Relaxed structures: P42/nmc ZrO2(100) on F-43m YNiBi(110)

3 cells of ZrO2(100) on 2 of YNiBi(110), with [011] along [001]; the film is strained by +3.2% and +0.9% in the plane and −1.7% along its normal. The learned potential PET-MAD placed the film on the substrate, for up to three pairs of terminations. DFT then relaxed up to 6 Å on each side of the interface, with the rest of the substrate held and the rest of the film rigid, and the same atoms of each slab alone.

The interface (20 Bi, 20 Ni, 66 O, 20 Y and 33 Zr atoms), relaxed in r2SCAN+rVV10:
159
Lattice="0 6.4275 0 -9.0898 0 0 0 0 56" pbc="T T F"
Bi -6.817 0.04 7.545
Bi -2.272 0.04 7.545
Y -6.82 3.206 7.716
Y -2.275 3.206 7.716
Ni -4.548 1.529 7.87
Ni -0.004 1.529 7.87
Ni -6.818 4.821 9.923
Ni -2.273 4.821 9.923
Y -4.546 6.426 9.933
Y -0.001 6.426 9.933
Bi -4.548 3.231 9.953
Bi -0.003 3.231 9.953
Bi -6.817 0 12.23
Bi -2.272 0 12.23
Ni -4.545 1.607 12.23
Ni 0 1.607 12.23
Y -6.817 3.214 12.23
Y -2.272 3.214 12.23
Y -4.545 0 14.502
Y 0 0 14.502
Bi -4.545 3.214 14.502
Bi 0 3.214 14.502
Ni -6.817 4.821 14.502
Ni -2.272 4.821 14.502
Bi -6.817 0 16.775
Bi -2.272 0 16.775
Ni -4.545 1.607 16.775
Ni 0 1.607 16.775
Y -6.817 3.214 16.775
Y -2.272 3.214 16.775
Y -4.545 0 19.047
Y 0 0 19.047
Bi -4.545 3.214 19.047
Bi 0 3.214 19.047
Ni -6.817 4.821 19.047
Ni -2.272 4.821 19.047
Bi -6.817 0 21.32
Bi -2.272 0 21.32
Ni -4.545 1.607 21.32
Ni 0 1.607 21.32
Y -6.817 3.214 21.32
Y -2.272 3.214 21.32
Y -0.018 -0.001 23.628
Bi -9.089 3.219 23.568
Bi -4.541 3.202 23.599
Ni -6.816 4.833 23.573
Ni -2.274 4.811 23.59
Y -4.532 6.419 23.596
Bi -6.774 0 25.837
Ni -0.014 1.587 25.849
Y -6.855 3.193 25.839
Bi -2.339 0.026 25.944
Ni -4.544 1.573 25.886
Y -2.209 3.209 25.863
Bi -4.516 3.306 27.952
Ni -6.797 4.779 27.976
Ni -2.195 4.862 28.141
Y -0.013 0.059 28.206
Bi -9.021 3.281 28.241
Y -4.693 0.017 28.661
O -7.003 0.024 29.14
O -0.345 0.391 30.565
O -3.866 5.163 30.649
O -5.09 1.053 30.67
Zr -7.418 1.15 30.715
Zr -1.752 5.073 30.694
O -6.649 3.099 30.876
O -2.304 3.034 31.02
Zr -4.521 3.137 30.979
O -0.435 4.499 32.312
O -6.937 6.303 32.28
Zr -4.534 6.362 32.326
Zr -1.396 1.816 32.366
O -2.373 6.402 32.366
O -8.424 2.107 32.489
Zr -7.445 4.012 32.558
O -5.264 4.343 32.628
O -3.954 2.033 32.66
O -1.85 2.799 34.12
O -5.209 0.432 34.218
O -0.483 0.566 34.218
Zr -7.463 0.79 34.206
O -6.565 2.762 34.177
Zr -1.335 5.109 34.176
Zr -4.425 3.139 34.295
O -3.396 4.889 34.335
O -8.006 4.976 34.299
O -2.317 0.011 35.986
Zr -1.378 1.896 35.987
O -3.823 2.142 35.987
O -8.377 2.154 35.986
Zr -7.438 4.038 35.987
O -5.347 4.296 35.986
O -0.793 4.284 35.987
Zr -4.408 6.181 35.987
O -6.853 6.427 35.987
O -5.012 0.619 37.754
O -0.461 0.606 37.753
Zr -7.461 0.861 37.755
O -6.52 2.748 37.753
O -1.982 2.762 37.754
Zr -4.431 3.004 37.755
O -8.041 4.904 37.754
O -3.49 4.891 37.753
Zr -1.401 5.146 37.755
O -2.317 0.011 39.52
Zr -1.378 1.896 39.52
O -3.823 2.142 39.52
O -8.377 2.154 39.52
Zr -7.438 4.038 39.52
O -5.347 4.296 39.52
O -0.793 4.284 39.52
Zr -4.408 6.181 39.52
O -6.853 6.427 39.52
O -5.012 0.619 41.287
O -0.461 0.606 41.287
Zr -7.461 0.861 41.288
O -6.52 2.748 41.287
O -1.982 2.762 41.287
Zr -4.431 3.004 41.288
O -8.041 4.904 41.287
O -3.49 4.891 41.287
Zr -1.401 5.146 41.288
O -2.317 0.011 43.054
Zr -1.378 1.896 43.054
O -3.823 2.142 43.054
O -8.377 2.154 43.054
Zr -7.438 4.038 43.054
O -5.347 4.296 43.054
O -0.793 4.284 43.054
Zr -4.408 6.181 43.054
O -6.853 6.427 43.054
O -0.439 0.557 44.687
Zr -7.509 0.898 44.706
O -6.499 2.699 44.687
Zr -4.479 3.041 44.706
O -3.469 4.842 44.687
Zr -1.449 5.183 44.706
O -4.978 0.594 44.862
O -1.948 2.736 44.862
O -8.008 4.879 44.862
O -6.963 0.172 46.604
O -2.458 0.21 46.633
O -3.933 2.315 46.604
O -8.518 2.352 46.633
O -5.488 4.495 46.633
O -0.903 4.457 46.604
Zr -4.653 0.107 46.891
Zr -1.623 2.25 46.891
Zr -7.683 4.392 46.891
Zr -7.725 1.221 48.119
Zr -4.695 3.363 48.119
Zr -1.665 5.506 48.119
O -0.777 1.049 48.434
O -5.415 1.205 48.402
O -6.837 3.191 48.434
O -2.385 3.348 48.402
O -3.807 5.334 48.434
O -8.445 5.49 48.402

The strained slab of P42/nmc ZrO2(100) alone (66 O and 33 Zr atoms), relaxed in r2SCAN+rVV10:
99
Lattice="0 6.4275 0 -9.0898 0 0 0 0 32" pbc="T T F"
O -0.787 1.056 7.103
O -5.434 1.204 7.14
O -6.848 3.199 7.103
O -2.404 3.346 7.141
O -3.818 5.341 7.103
O -8.464 5.489 7.141
Zr -7.719 1.218 7.413
Zr -4.689 3.36 7.413
Zr -1.659 5.503 7.413
Zr -4.655 0.1 8.642
Zr -1.625 2.242 8.642
Zr -7.686 4.385 8.642
O -6.957 0.143 8.916
O -2.446 0.187 8.91
O -8.506 2.33 8.91
O -3.928 2.286 8.916
O -0.898 4.428 8.916
O -5.476 4.472 8.91
O -4.996 0.588 10.664
O -1.966 2.731 10.664
O -8.026 4.873 10.664
O -0.439 0.559 10.834
Zr -7.502 0.902 10.81
O -6.499 2.702 10.834
Zr -4.472 3.045 10.81
O -3.469 4.844 10.834
Zr -1.442 5.187 10.81
O -2.319 0.006 12.467
Zr -1.379 1.891 12.468
O -8.379 2.149 12.467
O -3.824 2.137 12.468
Zr -7.439 4.033 12.468
O -5.349 4.291 12.467
O -0.794 4.279 12.468
Zr -4.409 6.176 12.468
O -6.854 6.422 12.468
O -5.013 0.614 14.235
O -0.462 0.601 14.234
Zr -7.462 0.856 14.236
O -6.521 2.743 14.234
O -1.983 2.757 14.235
Zr -4.432 2.999 14.236
O -8.043 4.899 14.235
O -3.492 4.886 14.234
Zr -1.402 5.141 14.236
O -2.319 0.006 16.001
Zr -1.379 1.891 16.002
O -8.379 2.149 16.001
O -3.824 2.137 16.001
Zr -7.439 4.033 16.002
O -5.349 4.291 16.001
O -0.794 4.279 16.001
Zr -4.409 6.176 16.002
O -6.854 6.422 16.001
O -5.013 0.614 17.768
O -0.462 0.601 17.768
Zr -7.462 0.856 17.769
O -6.521 2.743 17.768
O -1.983 2.757 17.768
Zr -4.432 2.999 17.769
O -8.043 4.899 17.768
O -3.492 4.886 17.768
Zr -1.402 5.141 17.769
O -2.319 0.006 19.535
Zr -1.379 1.891 19.535
O -8.379 2.149 19.535
O -3.824 2.137 19.535
Zr -7.439 4.033 19.535
O -5.349 4.291 19.535
O -0.794 4.279 19.535
Zr -4.409 6.176 19.535
O -6.854 6.422 19.535
O -0.44 0.552 21.168
Zr -7.51 0.893 21.187
O -6.5 2.694 21.168
Zr -4.48 3.036 21.187
O -3.47 4.837 21.168
Zr -1.45 5.178 21.187
O -4.979 0.589 21.343
O -1.949 2.731 21.343
O -8.009 4.874 21.343
O -6.964 0.167 23.085
O -2.459 0.205 23.113
O -8.519 2.347 23.113
O -3.934 2.31 23.085
O -5.489 4.49 23.113
O -0.904 4.452 23.085
Zr -4.654 0.102 23.372
Zr -1.624 2.245 23.372
Zr -7.684 4.387 23.372
Zr -7.726 1.216 24.6
Zr -4.696 3.358 24.6
Zr -1.666 5.501 24.6
O -0.779 1.044 24.915
O -5.417 1.2 24.883
O -6.838 3.186 24.915
O -2.386 3.343 24.883
O -3.808 5.329 24.915
O -8.446 5.485 24.883
